Relaxed structures from a DFT study of W on Mo's site at the top of the slip by 1/2[1-11] on (110) in Mo (Im-3m)

They can include metastable forms and reference structures, such as a clean host or a free molecule. Learned potentials proposed many of the starting structures, and made any amorphous part.

A guest at one site (Mo119W), relaxed in r2SCAN with the slip held:
120
Lattice="7.2765 -5.1453 0 1.8191 10.2905 0 0.4548 -1.2863 22.4573" pbc="T T T"
Mo 5.457 -3.859 1.025
Mo 1.819 -1.286 1.025
Mo 4.548 -1.286 1.026
Mo 7.277 -1.286 1.025
Mo 0.909 1.286 1.026
Mo 3.638 1.286 1.025
Mo 6.367 1.286 1.026
Mo 2.729 3.859 1.026
Mo 5.457 3.859 1.025
Mo 8.186 3.859 1.026
Mo 1.819 6.432 1.025
Mo 4.548 6.431 1.026
Mo 7.276 -5.145 3.252
Mo 3.638 -2.572 3.252
Mo 6.367 -2.573 3.252
Mo 2.729 0 3.252
Mo 5.457 0 3.252
Mo 8.186 0 3.253
Mo 1.819 2.573 3.252
Mo 4.548 2.572 3.253
Mo 7.276 2.572 3.252
Mo 3.638 5.146 3.252
Mo 6.367 5.146 3.253
Mo 2.729 7.718 3.253
Mo 5.457 -3.859 5.481
Mo 1.819 -1.286 5.482
Mo 4.548 -1.286 5.483
Mo 7.276 -1.286 5.482
Mo 0.91 1.286 5.48
Mo 3.639 1.286 5.481
Mo 6.367 1.286 5.483
Mo 2.729 3.859 5.482
Mo 5.457 3.859 5.481
Mo 8.186 3.859 5.482
Mo 1.819 6.432 5.482
Mo 4.548 6.432 5.483
Mo 7.277 -5.147 7.701
Mo 3.638 -2.573 7.704
Mo 6.367 -2.573 7.705
Mo 2.729 0.001 7.705
Mo 5.458 0 7.704
Mo 8.186 0.001 7.704
Mo 1.819 2.574 7.701
Mo 4.549 2.573 7.703
Mo 7.276 2.573 7.704
Mo 3.638 5.145 7.705
Mo 6.366 5.145 7.703
Mo 2.729 7.717 7.704
Mo 5.457 -3.859 9.923
Mo 1.821 -1.287 9.926
Mo 4.547 -1.287 9.927
Mo 7.274 -1.286 9.926
W 0.91 1.286 9.926
Mo 3.638 1.287 9.922
Mo 6.368 1.29 9.924
Mo 2.726 3.856 9.927
Mo 5.458 3.859 9.927
Mo 8.189 3.862 9.927
Mo 1.819 6.431 9.925
Mo 4.547 6.428 9.924
Mo 6.824 -3.855 12.354
Mo 3.185 -1.29 12.358
Mo 5.91 -1.282 12.358
Mo 2.272 1.283 12.354
Mo 5.003 1.287 12.354
Mo 7.732 1.287 12.354
Mo 1.363 3.858 12.356
Mo 4.092 3.858 12.356
Mo 6.822 3.86 12.356
Mo 3.183 6.43 12.354
Mo 5.912 6.431 12.354
Mo 2.275 9.005 12.355
Mo 5.003 -2.573 14.576
Mo 7.732 -2.572 14.578
Mo 1.364 -0.001 14.578
Mo 4.092 0.001 14.576
Mo 6.822 0.001 14.576
Mo 3.184 2.572 14.576
Mo 5.913 2.573 14.575
Mo 8.641 2.573 14.575
Mo 2.274 5.145 14.575
Mo 5.002 5.145 14.576
Mo 7.731 5.145 14.576
Mo 4.093 7.717 14.575
Mo 6.822 -3.859 16.798
Mo 3.184 -1.287 16.798
Mo 5.912 -1.286 16.798
Mo 2.274 1.286 16.798
Mo 5.003 1.286 16.798
Mo 7.731 1.286 16.797
Mo 1.364 3.859 16.797
Mo 4.093 3.859 16.797
Mo 6.822 3.859 16.797
Mo 3.183 6.432 16.797
Mo 5.912 6.432 16.798
Mo 2.274 9.004 16.797
Mo 5.003 -2.573 19.027
Mo 7.731 -2.573 19.027
Mo 1.364 0 19.027
Mo 4.093 0 19.027
Mo 6.822 0 19.027
Mo 3.183 2.573 19.027
Mo 5.912 2.573 19.027
Mo 8.641 2.573 19.027
Mo 2.274 5.145 19.027
Mo 5.003 5.145 19.027
Mo 7.731 5.145 19.027
Mo 4.093 7.718 19.027
Mo 6.822 -3.859 21.254
Mo 3.184 -1.287 21.254
Mo 5.912 -1.286 21.254
Mo 2.274 1.286 21.254
Mo 5.003 1.286 21.254
Mo 7.731 1.287 21.254
Mo 1.364 3.859 21.254
Mo 4.093 3.859 21.254
Mo 6.822 3.859 21.254
Mo 3.183 6.431 21.254
Mo 5.912 6.432 21.254
Mo 2.274 9.004 21.254

A guest at one site (Mo119W), relaxed in r2SCAN with the slip held:
120
Lattice="7.2765 -5.1453 0 1.8191 10.2905 0 0.4548 -1.2863 22.4573" pbc="T T T"
Mo 5.457 -3.859 1.025
Mo 1.819 -1.286 1.025
Mo 4.548 -1.287 1.025
Mo 7.276 -1.286 1.025
Mo 0.91 1.286 1.025
Mo 3.638 1.286 1.025
Mo 6.367 1.286 1.025
Mo 2.729 3.859 1.025
Mo 5.457 3.859 1.025
Mo 8.186 3.859 1.025
Mo 1.819 6.432 1.025
Mo 4.548 6.432 1.025
Mo 7.277 -5.145 3.251
Mo 3.638 -2.573 3.253
Mo 6.367 -2.573 3.253
Mo 2.729 0 3.252
Mo 5.457 0 3.253
Mo 8.186 0 3.252
Mo 1.82 2.573 3.251
Mo 4.548 2.573 3.252
Mo 7.276 2.572 3.251
Mo 3.639 5.146 3.253
Mo 6.367 5.145 3.252
Mo 2.729 7.718 3.253
Mo 5.458 -3.859 5.483
Mo 1.819 -1.286 5.483
Mo 4.548 -1.286 5.482
Mo 7.276 -1.285 5.482
Mo 0.91 1.287 5.481
Mo 3.639 1.287 5.482
Mo 6.367 1.287 5.482
Mo 2.729 3.859 5.482
Mo 5.456 3.859 5.481
Mo 8.186 3.858 5.481
Mo 1.819 6.43 5.482
Mo 4.548 6.432 5.482
W 7.277 -5.145 7.705
Mo 3.638 -2.573 7.705
Mo 6.367 -2.571 7.704
Mo 2.731 0 7.703
Mo 5.458 0.002 7.705
Mo 8.186 0 7.705
Mo 1.818 2.571 7.705
Mo 4.548 2.573 7.705
Mo 7.278 2.574 7.705
Mo 3.637 5.143 7.705
Mo 6.364 5.145 7.703
Mo 2.729 7.716 7.704
Mo 5.458 -3.862 9.924
Mo 1.818 -1.283 9.924
Mo 4.548 -1.288 9.925
Mo 7.275 -1.285 9.926
Mo 0.912 1.287 9.927
Mo 3.64 1.286 9.926
Mo 6.367 1.286 9.925
Mo 2.729 3.859 9.926
Mo 5.456 3.859 9.926
Mo 8.184 3.858 9.927
Mo 1.82 6.43 9.926
Mo 4.548 6.433 9.925
Mo 6.821 -3.86 12.357
Mo 3.183 -1.286 12.354
Mo 5.912 -1.287 12.355
Mo 2.274 1.288 12.356
Mo 5.003 1.286 12.355
Mo 7.731 1.286 12.356
Mo 1.364 3.859 12.355
Mo 4.093 3.86 12.355
Mo 6.821 3.858 12.356
Mo 3.183 6.432 12.355
Mo 5.913 6.432 12.354
Mo 2.275 9.005 12.357
Mo 5.002 -2.573 14.575
Mo 7.731 -2.573 14.575
Mo 1.365 0 14.576
Mo 4.093 0 14.576
Mo 6.822 0 14.575
Mo 3.184 2.573 14.576
Mo 5.912 2.573 14.576
Mo 8.641 2.573 14.576
Mo 2.274 5.145 14.575
Mo 5.003 5.145 14.576
Mo 7.731 5.145 14.576
Mo 4.093 7.718 14.575
Mo 6.822 -3.859 16.797
Mo 3.183 -1.286 16.797
Mo 5.912 -1.286 16.797
Mo 2.274 1.286 16.797
Mo 5.003 1.286 16.797
Mo 7.731 1.286 16.797
Mo 1.364 3.859 16.797
Mo 4.093 3.859 16.797
Mo 6.822 3.859 16.797
Mo 3.183 6.432 16.797
Mo 5.912 6.432 16.797
Mo 2.274 9.004 16.797
Mo 5.003 -2.573 19.027
Mo 7.731 -2.573 19.027
Mo 1.364 0 19.027
Mo 4.093 0 19.027
Mo 6.822 0 19.027
Mo 3.183 2.573 19.027
Mo 5.912 2.573 19.027
Mo 8.641 2.573 19.027
Mo 2.274 5.145 19.027
Mo 5.003 5.145 19.027
Mo 7.731 5.145 19.027
Mo 4.093 7.718 19.027
Mo 6.822 -3.859 21.254
Mo 3.184 -1.286 21.254
Mo 5.912 -1.286 21.254
Mo 2.274 1.286 21.254
Mo 5.003 1.286 21.253
Mo 7.731 1.286 21.254
Mo 1.364 3.859 21.253
Mo 4.093 3.859 21.254
Mo 6.822 3.859 21.254
Mo 3.184 6.432 21.254
Mo 5.912 6.432 21.254
Mo 2.274 9.004 21.254

A guest at one site (Mo119W), relaxed in r2SCAN with the slip held:
120
Lattice="7.2765 -5.1453 0 1.8191 10.2905 0 0.4548 -1.2863 22.4573" pbc="T T T"
Mo 5.457 -3.859 1.025
Mo 1.819 -1.286 1.025
Mo 4.548 -1.286 1.026
Mo 7.276 -1.286 1.025
Mo 0.91 1.286 1.024
Mo 3.638 1.286 1.025
Mo 6.367 1.286 1.026
Mo 2.729 3.859 1.024
Mo 5.457 3.859 1.025
Mo 8.186 3.858 1.024
Mo 1.819 6.432 1.025
Mo 4.548 6.432 1.026
Mo 7.276 -5.146 3.251
Mo 3.638 -2.573 3.253
Mo 6.368 -2.573 3.254
Mo 2.728 0 3.254
Mo 5.457 0 3.253
Mo 8.186 0.001 3.252
Mo 1.82 2.573 3.251
Mo 4.549 2.573 3.252
Mo 7.277 2.573 3.253
Mo 3.638 5.145 3.253
Mo 6.366 5.145 3.252
Mo 2.729 7.717 3.252
Mo 5.455 -3.859 5.482
Mo 1.82 -1.288 5.483
Mo 4.548 -1.286 5.483
Mo 7.276 -1.284 5.483
W 0.91 1.286 5.482
Mo 3.64 1.287 5.482
Mo 6.368 1.288 5.483
Mo 2.728 3.858 5.483
Mo 5.457 3.859 5.483
Mo 8.187 3.86 5.483
Mo 1.819 6.432 5.483
Mo 4.547 6.43 5.483
Mo 7.276 -5.146 7.706
Mo 3.638 -2.573 7.704
Mo 6.368 -2.573 7.704
Mo 2.728 0.001 7.704
Mo 5.458 0 7.704
Mo 8.186 0.001 7.705
Mo 1.82 2.573 7.706
Mo 4.549 2.573 7.706
Mo 7.277 2.573 7.705
Mo 3.638 5.145 7.705
Mo 6.366 5.145 7.706
Mo 2.729 7.717 7.705
Mo 5.457 -3.858 9.925
Mo 1.819 -1.286 9.925
Mo 4.548 -1.286 9.924
Mo 7.277 -1.286 9.925
Mo 0.91 1.286 9.927
Mo 3.638 1.286 9.925
Mo 6.367 1.286 9.925
Mo 2.729 3.86 9.926
Mo 5.457 3.859 9.926
Mo 8.186 3.858 9.926
Mo 1.819 6.432 9.926
Mo 4.548 6.432 9.925
Mo 6.822 -3.859 12.355
Mo 3.183 -1.286 12.355
Mo 5.912 -1.286 12.355
Mo 2.274 1.286 12.355
Mo 5.003 1.286 12.355
Mo 7.731 1.286 12.355
Mo 1.364 3.859 12.355
Mo 4.093 3.859 12.355
Mo 6.822 3.859 12.355
Mo 3.183 6.431 12.355
Mo 5.912 6.431 12.355
Mo 2.274 9.004 12.355
Mo 5.003 -2.573 14.575
Mo 7.731 -2.573 14.575
Mo 1.364 0 14.575
Mo 4.093 0 14.575
Mo 6.822 0 14.575
Mo 3.183 2.573 14.575
Mo 5.912 2.573 14.576
Mo 8.641 2.573 14.575
Mo 2.274 5.145 14.575
Mo 5.003 5.145 14.576
Mo 7.731 5.145 14.575
Mo 4.093 7.718 14.575
Mo 6.822 -3.859 16.797
Mo 3.183 -1.286 16.797
Mo 5.912 -1.286 16.797
Mo 2.274 1.286 16.797
Mo 5.003 1.286 16.797
Mo 7.731 1.286 16.797
Mo 1.364 3.859 16.797
Mo 4.093 3.859 16.797
Mo 6.822 3.859 16.797
Mo 3.183 6.432 16.797
Mo 5.912 6.432 16.797
Mo 2.274 9.004 16.797
Mo 5.003 -2.573 19.027
Mo 7.731 -2.573 19.026
Mo 1.364 0 19.027
Mo 4.093 0 19.026
Mo 6.822 0 19.026
Mo 3.183 2.573 19.027
Mo 5.912 2.573 19.026
Mo 8.641 2.573 19.027
Mo 2.274 5.145 19.026
Mo 5.003 5.145 19.027
Mo 7.731 5.145 19.026
Mo 4.093 7.718 19.026
Mo 6.822 -3.859 21.254
Mo 3.183 -1.286 21.254
Mo 5.912 -1.287 21.254
Mo 2.274 1.287 21.253
Mo 5.003 1.286 21.254
Mo 7.731 1.286 21.253
Mo 1.364 3.859 21.254
Mo 4.093 3.859 21.253
Mo 6.822 3.859 21.254
Mo 3.184 6.432 21.254
Mo 5.912 6.432 21.254
Mo 2.274 9.004 21.253

A guest at one site (Mo119W), relaxed in r2SCAN with the slip held:
120
Lattice="7.2765 -5.1453 0 1.8191 10.2905 0 0.4548 -1.2863 22.4573" pbc="T T T"
Mo 5.458 -3.859 1.026
Mo 1.818 -1.286 1.026
Mo 4.548 -1.286 1.026
Mo 7.276 -1.285 1.025
Mo 0.91 1.287 1.024
Mo 3.639 1.287 1.025
Mo 6.367 1.287 1.025
Mo 2.728 3.859 1.025
Mo 5.456 3.859 1.025
Mo 8.186 3.858 1.024
Mo 1.819 6.43 1.025
Mo 4.548 6.431 1.026
W 7.277 -5.145 3.253
Mo 3.638 -2.573 3.253
Mo 6.367 -2.571 3.253
Mo 2.73 0 3.253
Mo 5.458 0.001 3.253
Mo 8.186 0 3.253
Mo 1.818 2.572 3.253
Mo 4.548 2.573 3.253
Mo 7.277 2.574 3.253
Mo 3.637 5.144 3.253
Mo 6.365 5.145 3.253
Mo 2.729 7.716 3.253
Mo 5.458 -3.859 5.482
Mo 1.818 -1.286 5.482
Mo 4.548 -1.286 5.483
Mo 7.276 -1.285 5.484
Mo 0.91 1.287 5.484
Mo 3.639 1.287 5.484
Mo 6.367 1.287 5.483
Mo 2.728 3.859 5.483
Mo 5.456 3.859 5.484
Mo 8.185 3.858 5.484
Mo 1.819 6.43 5.484
Mo 4.548 6.431 5.483
Mo 7.277 -5.145 7.706
Mo 3.638 -2.573 7.704
Mo 6.367 -2.573 7.705
Mo 2.729 0 7.705
Mo 5.457 0 7.705
Mo 8.186 0 7.705
Mo 1.819 2.573 7.706
Mo 4.548 2.573 7.705
Mo 7.276 2.572 7.706
Mo 3.638 5.145 7.705
Mo 6.367 5.145 7.705
Mo 2.729 7.718 7.705
Mo 5.457 -3.859 9.925
Mo 1.819 -1.286 9.925
Mo 4.548 -1.286 9.925
Mo 7.276 -1.286 9.925
Mo 0.91 1.287 9.926
Mo 3.638 1.286 9.925
Mo 6.367 1.286 9.926
Mo 2.729 3.859 9.926
Mo 5.457 3.859 9.925
Mo 8.186 3.859 9.926
Mo 1.819 6.431 9.925
Mo 4.548 6.432 9.925
Mo 6.822 -3.859 12.355
Mo 3.184 -1.286 12.355
Mo 5.912 -1.286 12.355
Mo 2.274 1.286 12.355
Mo 5.003 1.286 12.355
Mo 7.731 1.286 12.355
Mo 1.364 3.859 12.355
Mo 4.093 3.859 12.355
Mo 6.822 3.859 12.355
Mo 3.183 6.432 12.355
Mo 5.912 6.432 12.355
Mo 2.274 9.004 12.355
Mo 5.003 -2.573 14.575
Mo 7.731 -2.573 14.575
Mo 1.364 0 14.575
Mo 4.093 0 14.575
Mo 6.822 0 14.575
Mo 3.183 2.573 14.575
Mo 5.912 2.573 14.575
Mo 8.641 2.573 14.575
Mo 2.274 5.145 14.575
Mo 5.003 5.145 14.575
Mo 7.731 5.145 14.575
Mo 4.093 7.718 14.575
Mo 6.822 -3.859 16.797
Mo 3.184 -1.286 16.797
Mo 5.912 -1.286 16.797
Mo 2.274 1.286 16.797
Mo 5.003 1.286 16.796
Mo 7.731 1.286 16.797
Mo 1.364 3.859 16.796
Mo 4.093 3.859 16.797
Mo 6.822 3.859 16.797
Mo 3.183 6.432 16.797
Mo 5.912 6.432 16.797
Mo 2.274 9.004 16.797
Mo 5.002 -2.573 19.027
Mo 7.731 -2.573 19.026
Mo 1.365 0 19.026
Mo 4.093 0 19.026
Mo 6.822 0 19.026
Mo 3.184 2.573 19.026
Mo 5.912 2.573 19.026
Mo 8.641 2.572 19.026
Mo 2.274 5.145 19.026
Mo 5.003 5.145 19.027
Mo 7.731 5.145 19.026
Mo 4.093 7.718 19.026
Mo 6.822 -3.859 21.254
Mo 3.183 -1.286 21.254
Mo 5.912 -1.286 21.254
Mo 2.274 1.287 21.253
Mo 5.003 1.286 21.253
Mo 7.731 1.286 21.253
Mo 1.364 3.859 21.253
Mo 4.093 3.859 21.254
Mo 6.822 3.859 21.254
Mo 3.184 6.432 21.254
Mo 5.912 6.432 21.254
Mo 2.274 9.004 21.252

A guest at one site (Mo119W), relaxed in r2SCAN with the slip held:
120
Lattice="7.2765 -5.1453 0 1.8191 10.2905 0 0.4548 -1.2863 22.4573" pbc="T T T"
Mo 5.456 -3.859 1.026
Mo 1.819 -1.288 1.026
Mo 4.548 -1.286 1.026
Mo 7.276 -1.284 1.026
W 0.91 1.286 1.025
Mo 3.64 1.287 1.026
Mo 6.368 1.288 1.026
Mo 2.728 3.858 1.026
Mo 5.457 3.859 1.026
Mo 8.187 3.86 1.026
Mo 1.819 6.432 1.026
Mo 4.547 6.43 1.026
Mo 7.276 -5.146 3.255
Mo 3.638 -2.573 3.253
Mo 6.368 -2.573 3.252
Mo 2.728 0 3.252
Mo 5.457 0 3.253
Mo 8.186 0.001 3.254
Mo 1.82 2.573 3.255
Mo 4.549 2.573 3.254
Mo 7.277 2.573 3.253
Mo 3.638 5.145 3.253
Mo 6.366 5.145 3.254
Mo 2.729 7.717 3.254
Mo 5.457 -3.859 5.483
Mo 1.819 -1.286 5.483
Mo 4.548 -1.286 5.482
Mo 7.276 -1.286 5.483
Mo 0.91 1.286 5.484
Mo 3.638 1.286 5.483
Mo 6.367 1.286 5.483
Mo 2.729 3.86 5.484
Mo 5.457 3.859 5.484
Mo 8.186 3.858 5.484
Mo 1.819 6.432 5.484
Mo 4.548 6.432 5.483
Mo 7.276 -5.145 7.705
Mo 3.638 -2.572 7.705
Mo 6.367 -2.573 7.705
Mo 2.729 0 7.705
Mo 5.457 0 7.705
Mo 8.186 0 7.705
Mo 1.819 2.573 7.705
Mo 4.548 2.572 7.705
Mo 7.276 2.572 7.705
Mo 3.638 5.145 7.705
Mo 6.367 5.146 7.705
Mo 2.729 7.718 7.705
Mo 5.457 -3.859 9.925
Mo 1.819 -1.286 9.925
Mo 4.548 -1.286 9.925
Mo 7.276 -1.286 9.925
Mo 0.91 1.286 9.925
Mo 3.638 1.286 9.925
Mo 6.367 1.286 9.925
Mo 2.729 3.859 9.925
Mo 5.457 3.859 9.925
Mo 8.186 3.859 9.925
Mo 1.819 6.432 9.926
Mo 4.548 6.432 9.925
Mo 6.822 -3.859 12.355
Mo 3.183 -1.286 12.355
Mo 5.912 -1.286 12.355
Mo 2.274 1.286 12.355
Mo 5.003 1.286 12.355
Mo 7.731 1.286 12.355
Mo 1.364 3.859 12.355
Mo 4.093 3.859 12.355
Mo 6.822 3.859 12.355
Mo 3.183 6.432 12.355
Mo 5.912 6.432 12.355
Mo 2.274 9.004 12.355
Mo 5.003 -2.573 14.575
Mo 7.731 -2.573 14.575
Mo 1.364 0 14.575
Mo 4.093 0 14.575
Mo 6.822 0 14.575
Mo 3.183 2.573 14.575
Mo 5.912 2.573 14.575
Mo 8.641 2.573 14.575
Mo 2.274 5.145 14.575
Mo 5.003 5.145 14.575
Mo 7.731 5.145 14.575
Mo 4.093 7.718 14.575
Mo 6.822 -3.859 16.797
Mo 3.183 -1.286 16.797
Mo 5.912 -1.286 16.797
Mo 2.274 1.287 16.796
Mo 5.003 1.286 16.797
Mo 7.731 1.286 16.796
Mo 1.364 3.859 16.797
Mo 4.093 3.859 16.796
Mo 6.822 3.859 16.797
Mo 3.184 6.432 16.797
Mo 5.912 6.432 16.797
Mo 2.274 9.004 16.796
Mo 5.003 -2.573 19.027
Mo 7.731 -2.573 19.027
Mo 1.364 0 19.025
Mo 4.093 0 19.026
Mo 6.822 0 19.027
Mo 3.184 2.573 19.025
Mo 5.912 2.573 19.026
Mo 8.64 2.572 19.025
Mo 2.274 5.145 19.026
Mo 5.003 5.145 19.027
Mo 7.731 5.145 19.026
Mo 4.093 7.718 19.026
Mo 6.822 -3.859 21.255
Mo 3.183 -1.286 21.255
Mo 5.912 -1.286 21.254
Mo 2.274 1.287 21.252
Mo 5.004 1.287 21.253
Mo 7.732 1.287 21.254
Mo 1.364 3.86 21.253
Mo 4.093 3.859 21.254
Mo 6.821 3.859 21.253
Mo 3.184 6.431 21.253
Mo 5.912 6.431 21.254
Mo 2.273 9.003 21.252
